Relaxed surfaces of CrClI (Pmmn)

Miller indices refer to the conventional cell with roughly a = 3.7 Å, b = 5.6 Å, c = 8.4 Å. A slab's termination, or an adsorbate's site, needn't be the most stable one. Unless it was free, the lattice is the bulk crystal's, which may come from another functional.

A (001) slab (16 Cl, 16 Cr and 16 I atoms), relaxed in r2SCAN+rVV10:
48
Lattice="9.3815 0 0 -2.3199 9.0609 0 0 0 28.3418" pbc="T T F"
I 6.297 0.559 7.093
I 3.363 2.809 7.074
I 0.447 5.089 7.093
I 6.894 7.34 7.074
Cr 4.839 1.714 9.026
Cr 1.908 3.935 9.023
Cr -1.012 6.244 9.026
Cr 5.439 8.465 9.023
Cl 0.137 1.675 9.41
Cl 6.591 3.947 9.426
Cl 3.667 6.206 9.41
Cl 0.74 8.477 9.426
Cl 6.291 0.544 10.642
Cl 0.44 5.075 10.642
Cl 3.362 2.814 10.657
Cl 6.893 7.345 10.657
Cr 1.592 0.556 11.041
Cr 8.042 2.776 11.037
Cr 5.123 5.086 11.041
Cr 2.191 7.307 11.037
I 0.133 1.678 12.985
I 6.588 3.936 12.966
I 3.664 6.208 12.985
I 0.737 8.467 12.966
I 6.286 0.544 15.375
I 3.359 2.803 15.357
I 0.435 5.074 15.375
I 6.89 7.333 15.357
Cr 4.832 1.704 17.305
Cr 1.9 3.924 17.301
Cr -1.019 6.234 17.305
Cr 5.431 8.455 17.301
Cl 0.13 1.666 17.684
Cl 6.583 3.936 17.7
Cl 3.661 6.196 17.684
Cl 0.733 8.466 17.7
Cl 6.283 0.534 18.916
Cl 3.356 2.805 18.932
Cl 0.433 5.064 18.916
Cl 6.887 7.335 18.932
Cr 1.585 0.545 19.319
Cr 8.035 2.767 19.316
Cr 5.115 5.076 19.319
Cr 2.185 7.297 19.316
I 6.577 3.921 21.249
I 0.726 8.452 21.249
I 0.129 1.671 21.268
I 3.66 6.202 21.268

A (013) slab (40 Cl, 40 Cr and 40 I atoms), relaxed in r2SCAN+rVV10:
120
Lattice="14.7995 0 0 7.4537 19.0665 0 0 0 28.2238" pbc="T T F"
I 8.33 5.843 7.376
I 15.73 5.843 7.376
I 4.625 5.854 7.389
I 12.025 5.854 7.389
Cl 6.505 9.441 7.939
Cl 13.904 9.441 7.939
Cl 10.2 9.452 7.946
Cl 17.6 9.452 7.946
Cr 2.767 6.902 9.022
Cr 6.487 6.867 9.036
Cr 10.167 6.902 9.022
Cr 13.887 6.867 9.036
Cr 8.347 10.19 9.341
Cr 15.747 10.19 9.341
Cr 4.664 10.165 9.35
Cr 12.064 10.165 9.35
I 0.919 1.022 9.747
I 8.319 1.022 9.747
I 4.617 1.042 9.759
I 12.017 1.042 9.759
Cl 4.632 7.632 10.488
Cl 8.327 7.646 10.494
Cl 12.032 7.632 10.488
Cl 15.727 7.646 10.494
Cl 2.774 4.545 10.744
Cl 6.481 4.537 10.732
Cl 10.173 4.545 10.744
Cl 13.881 4.537 10.732
I 6.503 11.361 10.893
I 10.207 11.358 10.878
I 13.902 11.361 10.893
I 17.607 11.358 10.878
Cr 2.756 1.843 11.522
Cr 6.479 1.815 11.531
Cr 10.156 1.843 11.522
Cr 13.879 1.815 11.531
I 8.357 15.009 11.85
I 12.056 15.014 11.868
I 15.757 15.009 11.85
I 19.455 15.014 11.868
Cr 4.638 5.192 12.212
Cr 8.318 5.221 12.203
Cr 12.037 5.192 12.212
Cr 15.717 5.221 12.203
Cl 4.621 2.464 13.027
Cl 8.315 2.473 13.039
Cl 12.021 2.464 13.027
Cl 15.714 2.473 13.039
Cl 10.213 18.488 13.048
Cl 13.917 18.476 13.036
Cl 17.613 18.488 13.048
Cl 21.317 18.476 13.036
Cr 6.518 15.699 13.672
Cr 10.196 15.726 13.664
Cr 13.918 15.699 13.672
Cr 17.595 15.726 13.664
I 2.779 6.018 13.952
I 6.476 6.025 13.967
I 10.179 6.018 13.952
I 13.876 6.025 13.967
I 4.639 9.704 14.272
I 8.342 9.697 14.257
I 12.039 9.704 14.272
I 15.742 9.697 14.257
Cr 0.9 0.023 14.552
Cr 8.3 0.023 14.552
Cr 12.076 19.062 14.56
Cr 19.476 19.062 14.56
Cl 6.503 13.249 15.185
Cl 13.903 13.249 15.185
Cl 10.197 13.258 15.197
Cl 17.597 13.258 15.197
Cl 8.355 16.312 15.187
Cl 12.059 16.301 15.176
Cl 15.754 16.312 15.187
Cl 19.458 16.301 15.176
Cr 6.5 10.501 16.02
Cr 10.18 10.53 16.012
Cr 13.9 10.501 16.02
Cr 17.58 10.53 16.012
I 2.762 0.709 16.356
I 6.46 0.713 16.373
I 10.162 0.709 16.356
I 13.86 0.713 16.373
Cr 8.339 13.907 16.693
Cr 12.062 13.879 16.702
Cr 15.739 13.907 16.693
Cr 19.461 13.879 16.702
I 4.611 4.365 17.346
I 8.315 4.361 17.331
I 12.01 4.365 17.346
I 15.715 4.361 17.331
Cl 4.644 11.177 17.48
Cl 8.337 11.186 17.492
Cl 12.044 11.177 17.48
Cl 15.737 11.186 17.492
Cl 6.49 8.076 17.73
Cl 10.186 8.09 17.736
Cl 13.89 8.076 17.73
Cl 17.586 8.09 17.736
I 6.499 14.7 18.477
I 10.201 14.68 18.465
I 13.899 14.7 18.477
I 17.601 14.68 18.465
Cr 6.471 5.532 18.883
Cr 13.87 5.532 18.883
Cr 2.754 5.557 18.874
Cr 10.154 5.557 18.874
Cr 4.651 8.82 19.201
Cr 12.051 8.82 19.201
Cr 8.331 8.856 19.188
Cr 15.73 8.856 19.188
Cl 4.618 6.27 20.278
Cl 8.313 6.282 20.285
Cl 12.017 6.27 20.278
Cl 15.713 6.282 20.285
I 6.488 9.88 20.848
I 10.192 9.868 20.835
I 13.888 9.88 20.848
I 17.592 9.868 20.835

A (012) slab (32 Cl, 32 Cr and 32 I atoms), relaxed in r2SCAN+rVV10:
96
Lattice="14.7995 0 0 0.036 14.1002 0 0 0 27.4069" pbc="T T F"
I 0.93 6.422 7.412
I 4.626 6.436 7.424
I 8.33 6.422 7.412
I 12.025 6.436 7.424
Cl 2.801 10.068 7.369
Cl 6.505 10.057 7.364
Cl 10.201 10.068 7.369
Cl 13.905 10.057 7.364
Cr 0.948 11.038 8.615
Cr 4.664 11.015 8.628
Cr 8.347 11.038 8.615
Cr 12.064 11.015 8.628
Cr 2.767 7.742 8.86
Cr 6.488 7.709 8.88
Cr 10.167 7.742 8.86
Cr 13.888 7.709 8.88
I 2.807 12.46 9.92
I 6.503 12.468 9.932
I 10.207 12.46 9.92
I 13.902 12.468 9.932
Cl 0.928 8.721 10.188
Cl 4.632 8.706 10.185
Cl 8.328 8.721 10.188
Cl 12.032 8.706 10.185
I 0.92 2.111 10.414
I 4.618 2.121 10.43
I 8.32 2.111 10.414
I 12.018 2.121 10.43
Cl 2.775 5.7 10.935
Cl 6.481 5.69 10.924
Cl 10.174 5.7 10.935
Cl 13.881 5.69 10.924
Cr 2.758 3.134 12.079
Cr 6.48 3.105 12.092
Cr 10.158 3.134 12.079
Cr 13.88 3.105 12.092
Cr 0.918 6.581 12.277
Cr 4.638 6.554 12.289
Cr 8.318 6.581 12.277
Cr 12.038 6.554 12.289
Cl 4.622 3.948 13.481
Cl 12.022 3.948 13.481
Cl 0.917 3.96 13.491
Cl 8.316 3.96 13.491
I 0.942 11.314 13.503
I 4.639 11.323 13.516
I 8.341 11.314 13.503
I 12.039 11.323 13.516
Cl 2.76 0.898 13.926
Cl 6.465 0.886 13.915
Cl 10.16 0.898 13.926
Cl 13.865 0.886 13.915
I 2.779 7.622 13.891
I 6.476 7.632 13.904
I 10.179 7.622 13.891
I 13.876 7.632 13.904
Cr 2.78 12.392 15.118
Cr 6.5 12.365 15.13
Cr 10.18 12.392 15.118
Cr 13.9 12.365 15.13
Cr 0.902 1.74 15.314
Cr 4.624 1.711 15.328
Cr 8.302 1.74 15.314
Cr 12.024 1.711 15.328
Cl 4.644 13.246 16.472
Cl 12.043 13.246 16.472
Cl 0.937 13.256 16.483
Cl 8.337 13.256 16.483
I 2.764 2.725 16.977
I 6.462 2.734 16.993
I 10.164 2.725 16.977
I 13.861 2.734 16.993
Cl 2.786 10.24 17.222
Cl 6.49 10.225 17.218
Cl 10.186 10.24 17.222
Cl 13.89 10.225 17.218
I 0.915 6.478 17.475
I 4.611 6.486 17.487
I 8.315 6.478 17.475
I 12.01 6.486 17.487
Cr 0.93 11.236 18.527
Cr 4.651 11.204 18.546
Cr 8.33 11.236 18.527
Cr 12.051 11.204 18.546
Cr 2.754 7.931 18.779
Cr 6.471 7.908 18.792
Cr 10.154 7.931 18.779
Cr 13.87 7.908 18.792
Cl 0.913 8.889 20.043
Cl 4.617 8.878 20.038
Cl 8.313 8.889 20.043
Cl 12.017 8.878 20.038
I 2.792 12.51 19.983
I 6.488 12.524 19.995
I 10.192 12.51 19.983
I 13.887 12.524 19.995

A (011) slab (24 Cl, 24 Cr and 24 I atoms), relaxed in r2SCAN+rVV10:
72
Lattice="12.4327 0 0 -3.6459 11.9086 0 0 0 26.7991" pbc="T T F"
Cl 3.992 0.489 7.183
Cl 6.2 3.463 7.179
Cl 8.386 6.443 7.183
Cl -1.84 9.418 7.179
Cr 4.122 2.709 8.188
I 10.086 2.863 8.159
Cr 6.291 5.686 8.167
I -0.161 5.842 8.175
Cr 8.515 8.664 8.188
I 2.047 8.818 8.159
Cr -1.749 11.64 8.167
I 4.233 11.796 8.175
I 1.657 2.22 9.127
I 3.841 5.201 9.135
I 6.051 8.174 9.127
I 8.235 11.155 9.135
Cr 9.861 5.312 9.229
Cr 1.822 11.267 9.229
Cr 7.703 2.33 9.264
Cr -0.336 8.285 9.264
Cl 5.569 1.601 10.262
Cl 7.75 4.583 10.261
Cl 9.962 7.555 10.262
Cl -0.29 10.538 10.261
Cl 8.869 1.471 11.849
Cl 0.83 7.425 11.849
Cl 11.054 4.446 11.862
Cl 3.015 10.4 11.862
Cr 6.741 0.75 12.839
Cr 8.905 3.728 12.811
Cr -1.298 6.704 12.839
Cr 0.865 9.682 12.811
I 0.358 0.858 12.873
I 2.54 3.841 12.878
I 4.751 6.812 12.873
I 6.933 9.795 12.878
I 4.347 0.207 13.921
I 6.529 3.19 13.926
I 8.741 6.161 13.921
I -1.51 9.145 13.926
Cr 10.415 0.32 13.988
Cr 0.145 3.298 13.96
Cr 2.376 6.274 13.988
Cr 4.539 9.252 13.96
Cl 0.226 5.556 14.937
Cl 4.62 11.51 14.937
Cl 10.45 2.577 14.95
Cl 2.411 8.531 14.95
Cl 1.318 2.447 16.537
Cl 3.531 5.419 16.538
Cl 5.712 8.401 16.537
Cl 7.924 11.373 16.538
Cr 11.617 1.717 17.535
Cr 3.577 7.672 17.535
Cr 1.419 4.69 17.57
Cr 5.813 10.644 17.57
I 5.229 1.828 17.672
I 7.439 4.801 17.664
I 9.623 7.782 17.672
I -0.6 10.756 17.664
I 9.233 1.185 18.64
Cr 2.765 1.339 18.611
I -0.992 4.16 18.624
Cr 4.99 4.316 18.632
I 1.194 7.139 18.64
Cr 7.158 7.293 18.611
I 3.402 10.115 18.624
Cr -3.05 10.27 18.632
Cl 0.687 0.584 19.62
Cl 2.894 3.559 19.616
Cl 5.081 6.539 19.62
Cl 7.288 9.513 19.616

A (010) slab (16 Cl, 16 Cr and 16 I atoms), relaxed in r2SCAN+rVV10:
48
Lattice="8.2058 0 0 -0.0003 14.7995 0 0 0 22.9057" pbc="T T F"
I 2.887 0.911 7.024
I 2.873 4.607 7.037
I 2.887 8.311 7.024
I 2.873 12.006 7.037
Cl 7.562 0.908 7.16
Cl 7.574 4.613 7.151
Cr 0.95 6.466 7.231
Cl 7.562 8.308 7.16
Cl 7.574 12.013 7.151
Cr 0.95 13.866 7.231
Cr 0.944 2.749 7.26
Cr 0.944 10.149 7.26
Cr 7.23 0.927 9.947
Cr 7.237 4.645 9.902
Cr 7.23 8.326 9.947
Cr 7.237 12.045 9.902
Cl 0.65 2.78 10.006
I 5.303 2.787 10.008
Cl 0.664 6.486 9.997
I 5.287 6.482 10.007
Cl 0.65 10.18 10.006
I 5.302 10.187 10.008
Cl 0.663 13.886 9.997
I 5.287 13.882 10.007
I 2.934 0.936 12.898
Cl 7.557 0.931 12.909
I 2.918 4.63 12.897
Cl 7.57 4.637 12.9
I 2.933 8.335 12.898
Cl 7.557 8.331 12.909
I 2.918 12.03 12.897
Cl 7.57 12.037 12.9
Cr 0.983 2.773 13.004
Cr 0.99 6.491 12.959
Cr 0.983 10.173 13.004
Cr 0.99 13.891 12.959
Cr 7.276 4.669 15.645
Cr 7.276 12.069 15.645
Cr 7.271 0.951 15.675
Cl 0.658 6.509 15.746
Cr 7.27 8.351 15.675
Cl 0.658 13.909 15.746
Cl 0.646 2.805 15.755
Cl 0.646 10.205 15.755
I 5.347 2.811 15.868
I 5.334 6.506 15.882
I 5.347 10.211 15.868
I 5.334 13.906 15.882

A (021) slab (40 Cl, 40 Cr and 40 I atoms), relaxed in r2SCAN+rVV10:
120
Lattice="14.7995 0 0 -7.3815 17.3737 0 0 0 28.2693" pbc="T T F"
Cl -0.916 7.863 7.301
Cl 2.78 7.877 7.298
Cl 6.484 7.863 7.301
Cl 10.18 7.877 7.298
Cr -2.756 9.338 7.891
Cr 4.643 9.338 7.891
Cr 0.926 9.35 7.868
Cr 8.326 9.35 7.868
I -4.614 11.24 8.265
I 2.786 11.24 8.265
I -0.918 11.256 8.259
I 6.482 11.256 8.259
I 0.912 4.751 9.187
I 4.606 4.767 9.195
I 8.311 4.751 9.187
I 12.006 4.767 9.195
Cr -0.931 6.607 9.8
Cr 2.748 6.626 9.766
Cr 6.469 6.607 9.8
Cr 10.148 6.626 9.766
Cl -4.614 15.122 9.82
Cl -0.91 15.109 9.825
Cl 2.786 15.122 9.82
Cl 6.49 15.109 9.825
Cr -6.467 16.624 10.322
Cr -2.75 16.612 10.348
Cr 0.932 16.624 10.322
Cr 4.649 16.612 10.348
Cl -2.786 8.13 10.409
Cl 0.908 8.145 10.405
Cl 4.613 8.13 10.409
Cl 8.308 8.145 10.405
I 2.774 1.159 10.629
I 6.469 1.173 10.628
I 10.174 1.159 10.629
I 13.869 1.173 10.628
I 0.917 12.147 11.957
I 8.317 12.147 11.957
I -2.788 12.161 11.964
I 4.612 12.161 11.964
Cr -0.927 14.035 12.416
Cr 6.473 14.035 12.416
Cr -4.645 14.053 12.376
Cr 2.755 14.053 12.376
Cl -0.936 5.905 12.593
Cl 2.756 5.92 12.597
Cl 6.463 5.905 12.593
Cl 10.156 5.92 12.597
Cl -6.486 15.597 12.91
Cl -2.781 15.582 12.914
Cl 0.914 15.597 12.91
Cl 4.619 15.582 12.914
Cr -2.779 7.361 13.312
Cr 0.9 7.378 13.286
Cr 4.62 7.361 13.312
Cr 8.3 7.378 13.286
I 0.906 2.588 14.147
I 8.306 2.588 14.147
I -0.941 9.131 14.122
I 2.761 9.115 14.116
I 6.458 9.131 14.122
I 10.161 9.115 14.116
I 4.603 2.604 14.153
I 12.003 2.604 14.153
Cr -0.936 4.341 14.984
Cr 6.464 4.341 14.984
Cr 2.744 4.358 14.957
Cr 10.144 4.358 14.957
Cl -4.636 13.51 15.356
Cl -0.931 13.496 15.359
Cl 2.764 13.51 15.356
Cl 6.469 13.496 15.359
Cl 0.901 5.813 15.676
Cl 4.608 5.799 15.672
Cl 8.3 5.813 15.676
Cl 12.007 5.799 15.672
Cr -2.772 15.04 15.893
Cr 4.627 15.04 15.893
Cr 0.91 15.057 15.854
Cr 8.309 15.057 15.854
I -4.629 16.931 16.306
I -0.934 16.945 16.313
I 2.77 16.931 16.306
I 6.465 16.945 16.313
I 0.895 10.545 17.642
I 8.295 10.545 17.642
I -2.81 10.56 17.64
I 4.59 10.56 17.64
Cl -0.944 3.574 17.864
Cl 2.751 3.589 17.861
Cl 6.456 3.574 17.864
Cl 10.15 3.589 17.861
Cr -4.667 12.481 17.922
Cr -0.95 12.468 17.947
Cr 2.733 12.481 17.922
Cr 6.45 12.468 17.947
Cl -2.803 13.97 18.449
Cl 0.892 13.984 18.444
Cl 4.597 13.97 18.449
Cl 8.292 13.984 18.444
Cr 0.896 5.112 18.469
Cr 4.616 5.093 18.503
Cr 8.295 5.112 18.469
Cr 12.016 5.093 18.503
I -0.947 6.968 19.082
I 2.758 6.952 19.074
I 6.453 6.968 19.082
I 10.157 6.952 19.074
I 0.883 0.463 20.011
I 4.578 0.479 20.004
I 8.282 0.463 20.011
I 11.978 0.479 20.004
Cr -0.962 2.368 20.401
Cr 2.721 2.381 20.378
Cr 6.438 2.368 20.401
Cr 10.121 2.381 20.378
Cl 4.584 3.842 20.971
Cl 11.984 3.842 20.971
Cl 0.88 3.856 20.969
Cl 8.28 3.856 20.969
